Relaxed structures: P42/nmc ZrO2(001) on Cmc21 Si2N2O(110)

2 cells of ZrO2(001) on 1 of Si2N2O(110), with [1-10] along [001]; the film is strained by +2.6% and −4.7% in the plane and +1.2% along its normal. The learned potential PET-MAD placed the film on the substrate, for up to three pairs of terminations. DFT then relaxed up to 6 Å on each side of the interface, with the rest of the substrate held and the rest of the film rigid, and the same atoms of each slab alone.

The strained slab of P42/nmc ZrO2(001) alone (28 O and 14 Zr atoms), relaxed in r2SCAN+rVV10:
42
Lattice="4.8488 0 0 0 5.2174 0 0 0 32" pbc="T T F"
O 4.734 1.097 7.104
O 2.309 3.703 7.105
Zr 3.52 2.399 8.058
Zr 1.095 5.008 8.055
O 2.313 1.086 9.005
O 4.737 3.7 9.005
O 4.735 1.095 9.745
O 2.311 3.7 9.744
Zr 1.08 2.417 10.728
Zr 3.504 5.026 10.724
O 2.295 1.11 11.732
O 4.718 3.721 11.732
O 4.718 1.11 12.354
O 2.291 3.716 12.354
Zr 3.494 2.403 13.368
Zr 1.069 5.012 13.368
O 2.286 1.095 14.403
O 4.71 3.703 14.403
O 4.711 1.095 14.966
O 2.286 3.704 14.966
Zr 1.069 2.402 16.001
Zr 3.493 5.011 16.001
O 2.284 1.1 17.036
O 4.709 3.709 17.036
O 4.708 1.1 17.598
O 2.284 3.709 17.598
Zr 3.494 2.403 18.632
Zr 1.069 5.012 18.632
O 2.291 1.09 19.641
O 4.715 3.699 19.641
O 4.714 1.093 20.27
O 2.29 3.702 20.27
Zr 1.065 2.407 21.277
Zr 3.489 5.016 21.277
O 2.292 1.114 22.255
O 4.716 3.723 22.255
O 4.717 1.118 22.996
O 2.293 3.727 22.996
Zr 3.502 2.42 23.944
Zr 1.077 5.029 23.944
O 2.292 1.112 24.903
O 4.716 3.721 24.903
